Relaxed surfaces of TiGa (P4/mmm)

Miller indices refer to the conventional cell with roughly a = 2.8 Å, c = 4.0 Å. A slab's termination, or an adsorbate's site, needn't be the most stable one. Unless it was free, the lattice is the bulk crystal's, which may come from another functional.

A (101) slab (4 Ga and 4 Ti atoms), relaxed in r2SCAN:
8
Lattice="2.7952 0 0 0 4.8392 0 0 0 21.5452" pbc="T T F"
Ga 1.398 2.395 7.238
Ti 0 4.828 7.413
Ga 1.398 0.81 9.626
Ti 0 3.225 9.654
Ti 0 1.609 11.891
Ga 1.398 4.025 11.92
Ti 0 0.007 14.132
Ga 1.398 2.44 14.307

A (101) slab with S added as an adsorbate (16 Ga, 1 S and 16 Ti atoms), relaxed in r2SCAN with the first 16 atoms held:
33
Lattice="5.5904 4.8392 0 -5.5904 4.8392 0 0 0 21.5452" pbc="T T F"
Ga -1.398 2.395 5.988
Ga 1.398 2.395 5.988
Ga -1.398 7.234 5.988
Ga 1.398 7.234 5.988
Ti -2.795 4.828 6.163
Ti 0 4.828 6.163
Ti 2.795 4.828 6.163
Ti 0 9.667 6.163
Ti -2.795 3.225 8.404
Ti 0 3.225 8.404
Ti 2.795 3.225 8.404
Ga -4.193 5.649 8.376
Ga -1.398 5.649 8.376
Ga 1.398 5.649 8.376
Ga 4.193 5.649 8.376
Ti 0 8.065 8.404
Ti 0.018 1.598 10.591
Ga 4.193 4.049 10.627
Ti 2.778 6.437 10.591
Ga -4.163 4.025 10.684
Ga -1.397 4.013 10.713
Ga 1.368 4.025 10.684
Ti -2.779 6.467 10.701
Ti -0.015 6.466 10.701
Ti -0.004 0.006 12.83
Ti 2.8 4.845 12.83
Ga -1.397 2.371 12.936
Ga 1.361 2.473 13.009
Ti -2.77 4.857 13.021
Ti -0.025 4.857 13.021
Ga 1.435 7.312 13.009
Ga -1.397 7.397 13.156
S -1.398 5.578 14.785

A (101) slab with S added as an adsorbate (16 Ga, 1 S and 16 Ti atoms), relaxed in r2SCAN with the first 16 atoms held:
33
Lattice="5.5904 4.8392 0 -5.5904 4.8392 0 0 0 21.5452" pbc="T T F"
Ga -1.398 2.395 5.988
Ga 1.398 2.395 5.988
Ga -1.398 7.234 5.988
Ga 1.398 7.234 5.988
Ti -2.795 4.828 6.163
Ti 0 4.828 6.163
Ti 2.795 4.828 6.163
Ti 0 9.667 6.163
Ti -2.795 3.225 8.404
Ti 0 3.225 8.404
Ti 2.795 3.225 8.404
Ga -4.193 5.649 8.376
Ga -1.398 5.649 8.376
Ga 1.398 5.649 8.376
Ga 4.193 5.649 8.376
Ti 0 8.065 8.404
Ti 0.001 6.447 10.622
Ti 2.794 6.447 10.622
Ti -0.002 1.63 10.67
Ga -4.193 4.029 10.663
Ga -1.404 4.023 10.663
Ga 1.398 4.025 10.676
Ga 4.2 4.023 10.663
Ti -2.793 6.469 10.67
Ti -2.766 4.796 12.881
Ti 0.008 4.798 12.917
Ti 2.787 4.798 12.917
Ga 1.398 7.333 12.949
Ti -0.029 9.636 12.881
Ga -1.44 2.393 13.036
Ga -1.355 7.232 13.036
Ga 1.398 2.191 13.188
S 1.398 4.04 14.669
